Relaxed structures: amorphous SiO2/HfO2 with an oxide layer of 75% Tb and 25% Sr

Each slab has the added oxide between SiO2 below and HfO2 above. Learned potentials melted, quenched and relaxed it. DFT then relaxed only its middle, for up to 12 steps.

A slab (Hf24O107Si24Sr2Tb6), relaxed in r2SCAN:
163
Lattice="10.5 0 0 0 10.5 0 0 0 29" pbc="T T F"
O 4.016 4.548 5.224
O 1.372 5.433 5.343
O 9.2 5.596 5.296
O 5.059 8.904 5.304
O 6.581 5.103 5.43
O 3.246 7.139 5.403
O 7.426 7.683 5.469
O 7.062 10.428 5.542
O 5.934 2.507 5.588
O 8.515 2.015 5.691
O 2.529 9.743 5.682
Si 2.9 5.617 5.811
O 0.161 3.307 5.864
Si 5.436 4.038 5.895
Si 7.759 6.128 5.878
O 0.315 0.647 5.994
Si 0.003 4.905 6.017
Si 3.629 8.592 5.975
Si 6.535 8.962 5.971
Si 7.073 1.446 6.121
Si 9.963 1.967 6.393
Si 1.467 10.311 6.767
O 2.956 5.472 7.436
O 5.168 4.098 7.51
O 7.894 6.068 7.489
O 0.84 8.974 7.485
O 10.377 5.223 7.616
O 3.792 8.636 7.611
O 6.391 8.9 7.61
O 7.075 1.338 7.74
O 2.117 0.875 7.84
O 9.82 1.981 8.013
O 5.305 6.587 7.97
Si 4.356 5.309 8.235
O 4.625 1.343 8.319
Si 5.158 8.145 8.352
Si 9.157 5.873 8.469
O 9.24 9.923 8.609
Si 10.382 8.793 8.796
Si 3.171 1.25 9.023
O 9.758 7.282 8.952
Si 9.242 0.964 9.193
Si 6.281 1.547 9.194
O 6.395 3.172 9.579
Sr 1.371 4.418 9.637
O 8.764 4.793 9.623
O 3.927 5.212 9.786
O 7.872 1.285 9.913
O 5.322 8.319 9.919
O 2.668 2.498 9.95
O 3.206 10.465 10.075
O 0.666 9.025 10.188
O 10.407 1.024 10.354
Si 7.4 4.144 10.371
O 5.675 0.722 10.573
O 6.433 5.428 10.63
Si 4.337 0.112 11.194
Si 4.896 5.246 11.168
Si 0.182 10.184 11.259
Si 5.439 8.024 11.504
O 7.93 3.574 11.793
O 9.213 9.655 11.756
O 4.644 6.683 11.888
O 4.539 3.988 12.027
O 1.445 4.853 12.025
O 6.966 8.147 12.017
O 4.512 9.228 12.092
Tb 2.751 2.891 12.425
O 1.238 10.425 12.404
O 3.917 0.994 12.497
Si 8.039 9.196 12.734
Si 7.724 3.942 13.366
O 6.627 5.139 13.576
O 7.288 10.303 13.553
O 8.824 8.059 13.733
Hf 0.615 4.942 13.783
Tb 5.675 1.257 13.95
O 1.04 3.051 13.937
O 9.065 4.808 13.859
Tb 2.721 9.82 13.854
O 7.245 2.754 14.309
O 3.928 2.742 14.554
Hf 7.59 6.519 14.61
O 0.274 6.843 14.867
O 5.892 7.305 14.932
O 2.856 8.029 15.119
Si 9.86 8.154 15.103
O 4.731 10.106 15.057
O 0.061 9.565 15.258
O 1.938 5.013 15.403
O 2.097 0.583 15.514
Tb 2.179 2.743 15.8
Sr 5.214 4.446 15.929
Hf 4.773 8.445 16.115
O 8.622 7.911 16.164
O 7.609 5.498 16.355
Hf 2.078 6.69 16.439
Hf 1.351 9.992 16.932
O 4.033 6.534 16.989
O 0.591 8.031 17.26
O 6.41 8.721 17.375
O 3.178 9.069 17.431
O 10.007 3.026 17.475
O 3.424 3.52 17.488
O 6.793 2.961 17.561
Tb 8.356 9.937 17.59
Hf 8.447 4.16 17.743
O 10.326 0.353 17.902
Hf 7.521 7.06 17.947
O 2.309 0.865 18.339
O 9.254 5.917 18.422
O 1.825 6.186 18.535
O 6.204 5.882 18.625
O 4.808 0.945 19.127
O 8.144 0.932 19.111
Hf 10.123 1.943 19.148
Hf 3.239 2.512 19.085
Hf 0.237 7.275 19.07
O 8.734 8.376 19.099
Tb 4.125 6.196 19.229
Hf 3.467 9.82 19.23
Hf 6.497 2.079 19.295
O 8.483 3.368 19.631
O 1.354 2.987 19.701
O 4.963 3.486 19.736
O 4.721 8.375 19.695
O 1.563 8.79 19.7
O 3.221 4.95 21.307
O 6.723 4.951 21.306
O 10.222 4.95 21.305
O 3.22 10.203 21.318
O 6.723 10.201 21.316
O 10.22 10.202 21.321
O 3.222 2.421 21.506
O 6.719 2.423 21.506
O 10.22 2.423 21.507
O 3.221 7.676 21.511
O 6.72 7.675 21.51
O 10.221 7.675 21.511
Hf 1.471 3.537 21.788
Hf 4.971 3.536 21.79
Hf 8.47 3.537 21.788
Hf 1.471 8.79 21.803
Hf 4.972 8.788 21.801
Hf 8.471 8.789 21.802
Hf 3.221 0.953 22.901
Hf 6.72 0.951 22.9
Hf 10.219 0.955 22.902
Hf 3.221 6.198 22.893
Hf 6.72 6.198 22.893
Hf 10.22 6.197 22.893
O 1.471 2.098 23.317
O 4.969 2.096 23.321
O 8.469 2.098 23.319
O 1.47 4.902 23.263
O 4.972 4.902 23.263
O 8.473 4.903 23.263
O 1.471 7.342 23.322
O 4.969 7.342 23.323
O 8.469 7.343 23.321
O 1.472 10.156 23.278
O 4.975 10.154 23.275
O 8.469 10.156 23.277

A slab (Hf24O107Si24Sr2Tb6), relaxed in r2SCAN:
163
Lattice="10.5 0 0 0 10.5 0 0 0 29" pbc="T T F"
O 4.233 2.712 5.327
O 6.726 3.791 5.257
O 1.91 1.123 5.716
O 9.252 4.657 5.753
Si 5.255 3.833 5.942
O 4.84 5.424 5.921
O 0.233 6.815 6.07
O 0.331 9.541 6.092
Si 3.357 1.663 6.243
Si 7.985 3.82 6.285
O 4.16 0.255 6.471
O 8.543 8.26 6.545
O 8.288 2.269 6.603
Si 10.364 5.351 6.708
Si 10.164 8.204 6.705
Si 1.011 0.326 6.818
O 1.026 4.237 6.851
O 6.202 9.382 6.945
O 4.175 7.852 7.077
Si 4.406 6.244 7.286
Si 4.647 9.438 7.324
O 10.489 1.35 7.523
O 2.946 2.609 7.524
O 5.408 3.419 7.539
Si 7.622 9.087 7.598
O 7.623 4.59 7.675
O 3.037 5.492 7.677
Si 8.918 1.454 7.841
Si 2.288 4.052 7.852
O 8.337 10.475 7.935
O 1.908 10.267 8.042
O 9.9 5.67 8.241
O 10.433 8.205 8.319
Si 6.268 4.406 8.528
O 5.475 5.844 8.495
O 4.267 9.809 8.865
O 7.386 8.302 8.984
O 8.599 2.178 9.239
Si 10.288 6.881 9.246
O 2.073 3.867 9.445
Si 2.842 10.412 9.376
O 3.142 1.409 9.854
O 6.501 3.705 9.928
O 1.066 6.495 10.122
O 9.161 7.061 10.413
Si 2.63 2.787 10.519
Si 7.718 2.763 10.498
Si 7.847 8.053 10.493
O 2.269 9.592 10.653
O 8.264 9.495 11.065
O 7.081 1.427 11.207
O 1.265 2.373 11.309
O 3.877 3.384 11.367
O 6.894 7.161 11.394
O 8.383 3.69 11.627
Si 1.407 6.564 11.714
Si 8.015 0.301 11.957
O 2.9 6.254 11.954
O 9.425 1.135 12.076
Si 1.863 9.39 12.239
Sr 4.754 7.503 12.314
O 0.914 8.05 12.251
Si 0.418 1.607 12.435
Tb 8.405 5.78 12.498
O 0.451 5.438 12.618
O 1.164 0.234 12.845
Si 4.163 3.859 12.923
O 3.144 9.145 13.164
O 5.012 5.201 13.287
O 7.415 0.037 13.403
O 2.599 3.869 13.418
O 0.229 2.783 13.575
Si 1.065 4.207 13.633
O 8.638 7.593 13.698
O 4.957 2.686 13.761
Sr 7.798 2.655 13.934
O 8.737 4.88 14.509
O 5.344 8.089 14.789
Tb 7.409 8.903 14.929
O 0.955 4.832 15.112
Tb 10.056 6.693 15.127
O 0.722 8.634 15.326
Tb 3.293 9.16 15.355
Tb 5.059 5.927 15.532
O 9.33 0.096 15.814
Hf 5.003 2.565 15.792
O 3.878 0.805 15.909
O 6.375 4.152 15.904
O 3.665 4.18 15.961
O 6.861 1.575 16.113
O 3.076 7.015 16.279
O 8.274 7.221 16.322
Si 0.167 9.786 16.293
O 1.534 10.474 16.843
Hf 1.985 4.617 16.875
Tb 8.29 4.495 17.019
Hf 8.069 0.847 17.42
O 0.048 5.743 17.358
O 7.128 9.434 17.464
O 9.277 2.481 17.71
O 9.982 9.22 17.731
O 4.435 2.416 17.807
O 1.606 2.891 17.751
O 5.227 6.325 17.794
O 4.07 9.387 17.825
Hf 3.176 0.836 17.893
Hf 8.353 7.895 18.199
Hf 3.43 7.323 18.251
O 8.109 5.961 18.644
O 2.357 5.566 18.652
O 6.926 3.873 18.75
O 6.849 0.89 19.061
O 1.692 7.984 19.093
Hf 0.219 2.407 19.176
Hf 5.711 9.548 19.232
O 1.697 0.791 19.349
Hf 0.486 6.118 19.298
Hf 5.618 2.582 19.399
Hf 6.203 5.795 19.42
Hf 0.593 9.626 19.435
O 6.906 7.936 19.579
O 4.398 0.701 19.771
O 9.678 0.691 19.756
O 10.189 4.274 19.787
O 9.77 7.788 19.808
O 4.704 4.346 19.925
O 4.468 7.831 19.895
O 0.466 2.535 21.476
O 5.716 2.538 21.476
O 0.463 6.025 21.477
O 5.715 6.028 21.477
O 0.462 9.526 21.474
O 5.711 9.531 21.472
O 3.188 2.528 21.676
O 8.437 2.529 21.67
O 3.186 6.026 21.677
O 8.436 6.028 21.674
O 3.183 9.524 21.67
O 8.435 9.529 21.664
Hf 4.297 0.776 21.958
Hf 9.549 0.779 21.956
Hf 4.303 4.278 21.964
Hf 9.552 4.279 21.96
Hf 4.298 7.775 21.96
Hf 9.549 7.778 21.957
Hf 1.713 2.525 23.063
Hf 6.964 2.527 23.06
Hf 1.712 6.023 23.065
Hf 6.964 6.028 23.063
Hf 1.711 9.522 23.061
Hf 6.963 9.528 23.056
O 0.415 0.779 23.43
O 5.666 0.781 23.429
O 0.419 4.278 23.438
O 5.67 4.281 23.439
O 0.415 7.775 23.433
O 5.667 7.782 23.431
O 2.856 0.77 23.483
O 8.108 0.776 23.481
O 2.861 4.274 23.489
O 8.111 4.276 23.483
O 2.857 7.775 23.488
O 8.108 7.781 23.482

A slab (Hf24O107Si24Sr2Tb6), relaxed in r2SCAN:
163
Lattice="10.5 0 0 0 10.5 0 0 0 30" pbc="T T F"
O 2.177 1.953 5.365
O 4.917 3.121 5.627
O 10.025 1.533 5.783
O 7.594 2.522 5.88
O 1.139 9.95 5.885
O 7.888 10.375 6.012
Si 1.027 1.058 6.144
Si 3.613 2.255 6.138
O 4.228 0.771 6.312
Si 8.544 1.323 6.428
O 7.317 7.693 6.409
Si 6.32 3.353 6.464
O 6.665 4.953 6.472
O 0.892 7.412 6.624
O 9.104 5.886 6.745
O 3.289 8.769 6.763
Si 1.653 8.799 6.932
O 0.946 4.78 6.966
Si 7.343 9.203 7.012
Si 7.544 6.204 7.052
Si 0.102 6.146 7.274
Si 4.272 9.977 7.282
O 3.107 3.1 7.438
O 5.803 9.532 7.404
O 1.308 1.248 7.749
O 6.145 2.661 7.943
Si 2.081 4.221 7.973
O 8.712 1.345 8.072
O 3.034 5.487 8.329
O 8.376 9.32 8.292
O 1.35 9.315 8.474
O 7.179 6.339 8.631
O 3.615 0.023 8.667
Si 2.012 0.276 8.86
O 10.498 6.438 8.853
Si 8.544 0.18 9.196
O 4.869 6.977 9.184
Si 5.778 2.978 9.526
O 1.665 3.624 9.459
Si 4.004 5.664 9.6
O 4.856 4.309 9.651
Si 6.324 6.98 9.854
O 7.241 3.406 10.109
O 9.85 0.358 10.175
O 5.074 1.752 10.226
O 7.364 0.207 10.303
O 2.177 1.074 10.252
Si 10.151 6.077 10.404
O 6.366 8.483 10.553
O 2.812 8.63 10.574
Si 1.89 2.652 10.743
O 9.517 4.59 10.666
Tb 4.307 10.285 10.825
O 3.39 6.056 11.037
O 9.027 7.101 11.021
O 6.46 6 11.095
O 0.982 6.467 11.206
Si 8.306 3.635 11.274
O 0.478 2.45 11.439
Si 2.4 7.328 11.398
Si 7.075 9.628 11.484
Si 9.962 1.221 11.597
O 8.627 2.127 11.854
O 2.877 3.106 11.928
O 8.303 9.1 12.379
O 6.032 10.274 12.53
O 7.706 4.348 12.602
Si 6.678 5.612 12.641
Si 8.878 7.562 12.574
O 3.415 0.148 12.665
O 10.273 0.265 12.827
O 2.33 7.806 12.947
O 7.594 6.823 13.323
O 5.385 5.421 13.47
Si 2.843 2.973 13.589
O 10.054 7.358 13.592
Tb 1.661 9.953 13.703
Hf 4.718 0.549 14.134
O 1.848 1.831 14.148
O 4.358 2.519 14.144
O 2.583 4.426 14.297
Sr 8.357 0.135 14.515
Tb 1.513 6.461 14.509
O 3.44 10.024 15.254
Tb 4.582 5.092 15.418
O 1.22 8.655 15.544
O 6.114 0.362 15.552
Tb 8.499 6.581 15.66
O 3.395 6.929 15.725
O 10.465 5.637 15.845
O 8.885 8.71 15.854
O 10.066 0.727 16.264
O 6.758 5.396 16.349
Sr 1.633 2.126 16.56
Hf 2.982 8.608 16.715
Hf 10.367 9.347 16.998
O 7.125 2.113 17.419
Hf 5.561 0.852 17.503
O 4.55 4.47 17.488
O 3.855 1.741 17.59
O 9.888 3.463 17.605
O 1.967 4.274 17.694
Hf 8.97 1.755 17.81
Hf 0.281 5.259 17.773
O 4.501 9.536 17.811
O 1.765 10.063 17.802
O 9.002 6.527 17.897
O 1.491 7.255 17.933
Hf 6.283 5.066 18.31
O 9.018 10.133 18.298
O 5.554 6.794 18.665
Hf 3.419 3.785 19.016
Hf 3.189 0.255 19.23
O 2.138 2.02 19.468
O 5.431 3.499 19.547
O 5.272 0.669 19.605
O 8.93 1.655 19.737
Hf 8.834 6.942 19.84
Hf 1.712 7.355 19.945
O 0.139 5.76 20.002
O 10.378 8.43 20.048
O 3.124 8.752 19.963
O 7.464 5.456 20.097
O 3.112 5.556 20.079
Tb 5.384 8.288 20.102
O 7.616 8.528 20.068
Hf 8.973 10.067 20.284
Hf 5.438 2.202 21.206
O 3.6 3.204 21.172
O 0.143 3.259 21.173
O 7.363 0.485 21.298
O 0.05 0.554 21.305
O 3.383 0.632 21.287
O 7.155 3.112 21.37
Hf 1.846 2.259 21.574
Hf 8.915 2.328 21.672
O 1.857 6.692 21.938
O 5.359 6.691 21.932
O 8.871 6.688 21.936
Hf 0.129 5.154 22.136
Hf 3.629 5.157 22.135
Hf 7.134 5.155 22.134
O 1.878 4.168 22.633
O 5.379 4.171 22.631
O 8.877 4.165 22.642
O 1.862 9.262 22.614
O 5.367 9.264 22.602
O 8.862 9.258 22.617
Hf 0.108 10.361 23.162
Hf 3.609 10.363 23.151
Hf 7.11 10.362 23.163
O 1.868 1.198 23.317
O 5.366 1.198 23.319
O 8.869 1.194 23.335
Hf 1.865 7.594 23.743
Hf 5.365 7.599 23.738
Hf 8.868 7.591 23.744
O 0.119 6.34 23.881
O 3.618 6.344 23.875
O 7.119 6.346 23.872
O 0.114 8.78 24.463
O 3.621 8.785 24.454
O 7.108 8.784 24.463

A slab (Hf24O107Si24Sr2Tb6), relaxed in r2SCAN:
163
Lattice="10.5 0 0 0 10.5 0 0 0 29" pbc="T T F"
O 4.544 0.043 5.239
O 7.251 0.693 5.155
O 0.292 7.362 5.186
O 1.915 9.595 5.311
O 9.718 9.804 5.271
O 3.735 7.748 5.38
O 5.562 2.706 5.629
O 0.119 4.393 5.604
Si 5.759 1.071 5.792
Si 0.486 8.895 5.756
Si 3.477 9.357 5.761
Si 8.717 0.44 5.887
O 9.642 1.796 5.886
O 4.323 5.068 5.886
Si 0.344 5.976 6.083
Si 3.5 6.407 6.342
Si 5.507 4.121 6.501
Si 10.071 3.192 6.598
O 6.832 5.11 6.633
O 1.92 6.02 6.56
O 9.479 6.137 7.012
O 5.866 0.78 7.389
O 8.721 3.647 7.363
O 0.529 8.757 7.39
O 3.595 9.379 7.39
O 8.28 10.356 7.359
Si 8.234 5.179 7.5
O 0.654 3.058 7.814
O 4.152 6.838 7.769
O 6.113 8.684 7.775
O 5.189 3.599 8.009
Si 6.819 10.139 8.042
Si 4.563 8.34 8.194
O 0.574 0.648 8.386
Si 0.458 9.596 8.762
Si 1.079 2.044 8.98
O 8.094 5.689 9.028
O 2.674 1.847 9.197
Si 5.487 3.675 9.565
O 9.589 9.476 9.614
O 7.052 10.182 9.629
O 1.558 8.823 9.686
O 6.687 2.642 9.775
O 4.464 8.624 9.796
O 5.931 5.132 10.164
O 0.5 2.454 10.418
O 4.248 3.36 10.524
Si 7.568 5.395 10.525
Si 8.471 10.238 10.49
O 8.743 1.366 10.591
Si 3.47 1.962 10.595
O 4.543 0.75 10.689
Si 7.722 2.525 11.026
O 8.309 4.064 11.134
Si 4.317 9.701 11.054
Si 1.885 8.268 11.202
O 2.886 6.999 11.391
O 7.368 6.441 11.69
Tb 5.125 6.926 11.65
O 2.82 9.589 11.701
O 2.537 2 11.911
Si 1.085 2.816 11.9
O 8.256 9.696 11.946
O 1.148 4.388 11.998
O 5.36 9.143 12.124
O 0.661 7.996 12.172
O 6.965 2.249 12.419
Tb 6.83 0.191 13.178
O 0.324 2.129 13.169
Tb 0.968 6.104 13.187
O 4.875 6.125 13.594
Sr 6.93 4.514 13.889
Sr 2.662 10.432 14.162
Si 10.463 2.833 14.624
O 8.904 3.311 14.624
O 5.06 0.516 14.656
O 3.909 3.352 14.889
O 0.983 4.026 14.943
O 2.457 6.531 14.881
O 9.905 6.632 14.86
Si 4.137 6.797 14.882
O 4.374 8.372 14.971
O 7.471 8.098 15.085
O 7.544 0.517 15.202
O 1.014 9.289 15.376
O 10.337 1.649 15.769
Si 8.577 7.144 15.758
Hf 4.796 2.055 15.91
Tb 6.036 9.411 16.041
O 6.564 3.219 16.075
Hf 8.252 2.089 16.206
O 4.613 5.896 16.17
Hf 0.893 7.529 16.184
Tb 2.665 4.455 16.337
O 7.7 5.867 16.343
O 3.062 1.047 16.414
O 9.48 7.98 16.872
Tb 10.382 10.257 17.06
Hf 6.11 5.141 17.421
O 1.507 6.092 17.466
O 8.239 0.406 17.647
O 4.569 3.707 17.724
O 4.532 9.094 17.702
O 1.482 8.725 17.85
O 8.876 3.062 17.856
O 5.173 1.177 17.998
Hf 3.332 0.195 18.191
O 1.344 0.785 18.468
O 2.057 3.812 18.467
O 5.683 6.581 18.67
O 6.7 4.096 19.189
Hf 5.196 2.651 19.312
Hf 1.415 5.598 19.367
Hf 4.793 8.153 19.425
O 9.884 9.584 19.417
Hf 1.258 2.417 19.542
Hf 8.056 10.343 19.529
Hf 8.607 3.386 19.695
O 6.588 9.047 19.71
Hf 1.156 8.811 19.789
O 3.296 1.846 19.931
O 10.449 4.174 19.852
O 3.141 9.437 19.855
O 6.954 1.654 20.025
O 3.025 6.776 19.999
O 0.117 7.011 19.99
O 9.872 1.692 20.075
O 1.446 0.092 21.648
O 4.943 0.088 21.65
O 8.442 0.091 21.647
O 4.944 5.339 21.649
O 1.445 5.341 21.651
O 8.442 5.342 21.652
O 1.445 2.618 21.844
O 4.944 2.615 21.844
O 8.443 2.617 21.843
O 1.443 7.867 21.842
O 4.944 7.864 21.844
O 8.443 7.866 21.843
Hf 3.193 1.501 22.135
Hf 6.693 1.501 22.134
Hf 10.194 1.504 22.131
Hf 3.192 6.75 22.132
Hf 6.692 6.75 22.135
Hf 10.193 6.752 22.135
Hf 1.445 4.087 23.235
Hf 4.944 4.085 23.233
Hf 8.444 4.086 23.234
Hf 1.445 9.337 23.231
Hf 4.944 9.334 23.233
Hf 8.444 9.337 23.231
O 3.193 0.127 23.607
O 6.694 0.128 23.606
O 10.193 0.13 23.6
O 3.194 5.378 23.606
O 6.691 5.377 23.607
O 10.193 5.38 23.608
O 3.194 2.937 23.661
O 6.694 2.937 23.66
O 10.194 2.938 23.659
O 3.193 8.186 23.657
O 6.694 8.187 23.66
O 10.194 8.189 23.659

A slab (Hf24O107Si24Sr2Tb6), relaxed in r2SCAN:
163
Lattice="10.5 0 0 0 10.5 0 0 0 29" pbc="T T F"
O 6.674 5.241 5.212
O 9.338 4.465 5.352
O 8.583 6.984 5.441
O 5.724 2.921 5.456
O 5.652 0.36 5.585
O 0.932 2.723 5.728
O 3.814 4.537 5.667
O 0.122 8.522 5.683
O 7.84 9.416 5.679
Si 8.158 5.497 5.841
O 5.369 8.294 5.832
O 1.144 0.239 5.926
Si 5.435 4.437 5.91
O 3.397 1.702 6.019
O 3.029 6.829 6.048
Si 9.041 8.372 6.097
Si 5.002 1.686 6.202
Si 6.322 9.556 6.245
Si 0.051 3.935 6.306
Si 1.845 1.586 6.428
O 1.177 5.092 6.528
Si 1.333 9.261 6.53
Si 2.759 5.348 6.629
O 2.973 9.179 6.573
Si 4.019 7.942 6.663
O 5.596 4.886 7.472
O 8.157 5.403 7.469
O 5.412 1.902 7.747
O 9.838 3.473 7.701
O 8.956 8.503 7.719
O 6.14 9.698 7.863
O 1.737 1.59 8.048
O 4.577 7.365 8.1
O 0.969 8.95 8.086
O 3.217 5.222 8.212
Si 8.679 4.283 8.519
Si 4.744 5.787 8.525
Si 9.995 9.21 8.732
O 9.903 0.354 8.781
O 7.448 3.324 8.977
Si 6.002 2.518 9.14
Si 0.819 1.129 9.298
Si 5.749 9.979 9.392
O 4.141 9.811 9.672
O 6.314 0.993 9.833
O 9.24 5.066 9.762
O 5.384 5.92 9.991
O 4.966 3.2 10.096
O 0.49 2.399 10.219
O 9.9 8.536 10.199
O 1.742 0.187 10.282
O 6.587 9.133 10.468
O 2.011 8.162 10.556
Si 2.853 9.565 10.634
O 0.468 6.252 11.168
Si 0.531 7.857 11.162
Si 9.658 5.301 11.28
Sr 3.8 4.672 11.491
Tb 6.595 7.282 11.599
O 9.133 1.461 11.771
Si 10.418 2.394 11.764
Tb 7.245 0.602 11.897
O 10.187 3.987 12.015
O 8.419 5.982 12.061
O 3.376 9.442 12.192
O 4.585 6.994 12.314
O 0.152 8.323 12.684
O 1.079 1.958 12.812
Si 3.626 8.035 13.057
O 7.241 9.339 13.095
O 2.279 7.149 13.39
O 6.547 1.917 13.547
O 3.717 3.504 13.707
Si 0.838 7.611 14.014
O 8.722 3.357 14.086
O 6.912 7.168 14.149
Tb 8.226 5.386 14.334
Hf 2.199 2.437 14.363
Si 7.876 2.106 14.535
O 4.201 8.479 14.48
O 8.889 0.845 14.64
O 0.076 6.311 14.621
Si 7.376 8.694 14.562
O 5.955 4.858 15.076
O 1.119 8.829 15.08
Hf 5.248 3.009 15.173
O 3.712 1.449 15.278
O 8.851 8.725 15.28
Hf 10.181 10.28 15.623
O 6.423 9.035 15.84
O 1.374 0.923 15.891
O 7.042 2.285 15.922
O 1.659 3.656 15.852
Tb 5.342 6.934 15.869
Tb 3.145 9.67 15.973
O 8.831 5.055 16.358
Hf 0.427 5.213 16.474
O 4.563 3.159 17.102
O 3.742 7.825 17.183
Hf 2.692 2.118 17.365
O 1.402 6.509 17.506
O 9.599 10.474 17.493
O 6.655 6.886 17.639
O 3.649 0.367 17.734
Tb 7.815 8.85 17.674
O 9.29 7.194 17.762
O 10.319 4.055 18.029
Sr 7.905 2.037 18.131
Hf 8.023 5.54 18.127
O 2.69 3.758 18.581
O 6.607 10.486 18.594
O 6.691 4.092 18.652
O 1.387 1.617 18.848
Hf 2.946 7.272 18.925
Hf 4.76 3.894 19.137
O 1.354 8.739 19.142
Hf 4.846 0.092 19.336
Hf 0.089 0.138 19.393
Hf 10.463 7.226 19.356
Hf 0.948 3.828 19.578
O 4.1 5.695 19.672
O 4.308 2.005 19.798
O 1.396 5.765 19.844
O 3.985 8.864 19.811
O 9.274 8.996 19.795
O 9.455 1.765 19.855
O 9.076 5.65 19.851
O 0.012 0.236 21.473
O 5.26 0.228 21.468
O 0.005 3.745 21.47
O 5.254 3.731 21.463
O 0.014 7.25 21.48
O 5.262 7.226 21.471
O 2.731 0.234 21.665
O 7.981 0.235 21.669
O 2.725 3.734 21.656
O 7.978 3.74 21.663
O 2.732 7.237 21.668
O 7.983 7.239 21.675
Hf 3.841 1.985 21.945
Hf 9.091 1.989 21.95
Hf 3.845 5.483 21.947
Hf 9.095 5.489 21.959
Hf 3.847 8.984 21.952
Hf 9.1 8.989 21.964
Hf 1.258 0.238 23.058
Hf 6.507 0.232 23.056
Hf 1.257 3.737 23.053
Hf 6.503 3.733 23.051
Hf 1.263 7.239 23.063
Hf 6.508 7.231 23.06
O 5.206 1.984 23.422
O 10.457 1.996 23.424
O 5.21 5.476 23.425
O 10.464 5.493 23.433
O 5.211 8.98 23.429
O 10.463 8.997 23.444
O 2.401 1.988 23.475
O 7.648 1.985 23.475
O 2.407 5.483 23.474
O 7.653 5.482 23.484
O 2.406 8.989 23.48
O 7.653 8.985 23.486

A slab (Hf24O107Si24Sr2Tb6), relaxed in r2SCAN:
163
Lattice="10.5 0 0 0 10.5 0 0 0 29" pbc="T T F"
O 9.456 5.36 5.163
O 6.75 5.894 5.184
O 4.896 7.964 5.159
O 4.37 0.25 5.459
O 1.628 4.806 5.545
O 0.571 7.324 5.459
O 4.18 5.397 5.617
O 2.514 9.02 5.56
Si 5.356 6.507 5.778
O 6.089 2.103 5.926
O 3.513 2.834 5.904
Si 0.357 5.767 5.898
Si 4.083 9.208 5.883
O 0.042 10.028 5.913
Si 8.049 5.33 5.989
Si 1.043 8.726 6.12
Si 3.06 4.377 6.218
Si 4.574 1.642 6.277
O 7.927 3.803 6.498
O 8.487 1.21 6.695
Si 7.349 2.369 6.906
Si 9.803 0.37 7.117
O 8.207 6.273 7.31
O 5.62 6.753 7.36
O 0.142 5.611 7.519
O 4.476 9.098 7.464
O 1.114 8.47 7.712
O 0.369 1.413 7.822
O 2.906 4.525 7.841
O 4.504 1.344 7.882
O 9.441 9.755 8.246
Si 4.758 7.742 8.298
O 6.78 2.412 8.442
Si 9.351 6.058 8.424
O 3.315 7.041 8.464
Si 0.017 8.71 8.87
Si 5.557 1.491 9.099
Si 2.888 5.599 9.079
O 9.547 7.453 9.145
Si 0.155 2.018 9.309
O 1.024 3.394 9.458
O 9.381 5.009 9.645
O 5.712 8.008 9.554
O 6.023 0.086 9.727
O 9.174 2.265 9.729
O 1.453 5.847 9.835
Si 0.419 4.666 10.203
O 3.875 5.137 10.262
O 0.886 1.045 10.388
O 5.115 2.365 10.399
O 0.631 8.877 10.369
Sr 7.574 3.671 10.611
Si 5.472 9.282 10.553
O 3.928 9.203 10.953
O 6.134 5.25 11.59
Si 4.593 5.044 11.731
O 0.18 4.542 11.786
Si 0.271 0.938 11.864
O 6.291 9.005 11.947
O 9.258 0.524 12.05
Si 4.952 2.24 12.042
Si 0.744 8.727 11.964
O 4.104 3.582 12.429
O 1.219 10.233 12.507
O 4.307 0.948 12.64
O 6.504 2.48 12.553
O 1.842 7.78 12.667
O 0.758 2.18 12.814
Tb 4.143 8.099 12.792
O 3.909 5.951 12.894
O 9.944 8.371 12.914
Si 10.493 3.602 13.101
Tb 8.008 9.677 13.115
O 8.887 3.278 13.174
Si 7.518 2.649 13.832
Tb 2.77 0.467 14.053
O 7.618 1.137 14.409
O 0.665 4.307 14.353
Tb 2.986 4.621 14.548
Hf 0.806 7.677 14.602
O 3.966 9.217 14.594
O 2.918 2.333 15.049
O 7.06 3.66 14.973
O 2.417 6.801 15.251
O 7.649 9.196 15.279
O 1.328 9.452 15.495
O 9.929 6.869 15.651
O 9.896 1.043 15.992
O 4.58 4.191 16.077
Hf 8.065 0.428 16.332
Tb 8.214 7.578 16.617
Tb 3.295 8.514 16.581
Sr 10.262 3.615 16.745
O 2.143 4.272 16.699
Hf 6.34 3.881 16.831
O 3.711 0.327 16.993
Hf 3.172 2.423 16.976
O 7.772 2.348 17.201
Hf 0.629 10.427 17.193
O 7.425 5.534 17.29
O 9.265 9.591 17.511
O 1.392 1.715 17.585
O 3.768 6.449 17.699
O 5.073 2.379 17.87
Si 2.563 5.296 17.889
O 6.937 0.024 18.12
O 1.59 8.816 18.102
O 1.15 5.975 18.2
Hf 4.918 0.374 18.64
O 4.67 8.866 18.601
O 7.89 7.688 18.78
O 9.07 3.903 19.001
O 3.302 4.263 18.951
Hf 7.933 2.327 19.234
O 6.465 3.94 19.228
Hf 7.995 5.609 19.361
Hf 4.531 7.158 19.446
Hf 0.877 7.474 19.538
Hf 8.425 9.512 19.519
O 3.526 1.463 19.703
O 9.257 0.976 19.787
Hf 4.669 3.156 19.9
O 10.117 8.911 19.997
O 6.162 1.478 20.095
O 6.174 6.336 20.093
O 9.763 6.31 20.065
O 2.741 6.87 20.137
O 1.023 4.917 21.664
O 4.53 4.917 21.666
O 8.024 4.914 21.668
O 1.023 10.166 21.664
O 4.533 10.166 21.665
O 8.024 10.165 21.668
O 1.022 2.19 21.857
O 4.525 2.191 21.859
O 8.022 2.189 21.865
O 1.025 7.441 21.856
O 4.527 7.441 21.86
O 8.025 7.44 21.862
Hf 2.775 1.077 22.148
Hf 2.775 6.327 22.148
Hf 9.774 6.326 22.15
Hf 6.274 1.074 22.153
Hf 9.772 1.075 22.151
Hf 6.276 6.324 22.152
Hf 1.024 3.661 23.246
Hf 4.525 3.661 23.248
Hf 1.026 8.911 23.247
Hf 4.528 8.911 23.249
Hf 8.023 3.66 23.251
Hf 8.027 8.91 23.251
O 2.773 4.953 23.618
O 6.274 4.951 23.625
O 9.773 4.953 23.622
O 2.776 10.203 23.617
O 6.275 10.201 23.627
O 9.775 10.203 23.623
O 2.772 2.513 23.672
O 6.271 2.51 23.678
O 9.775 2.512 23.675
O 2.775 7.763 23.673
O 6.276 7.76 23.678
O 9.778 7.762 23.674
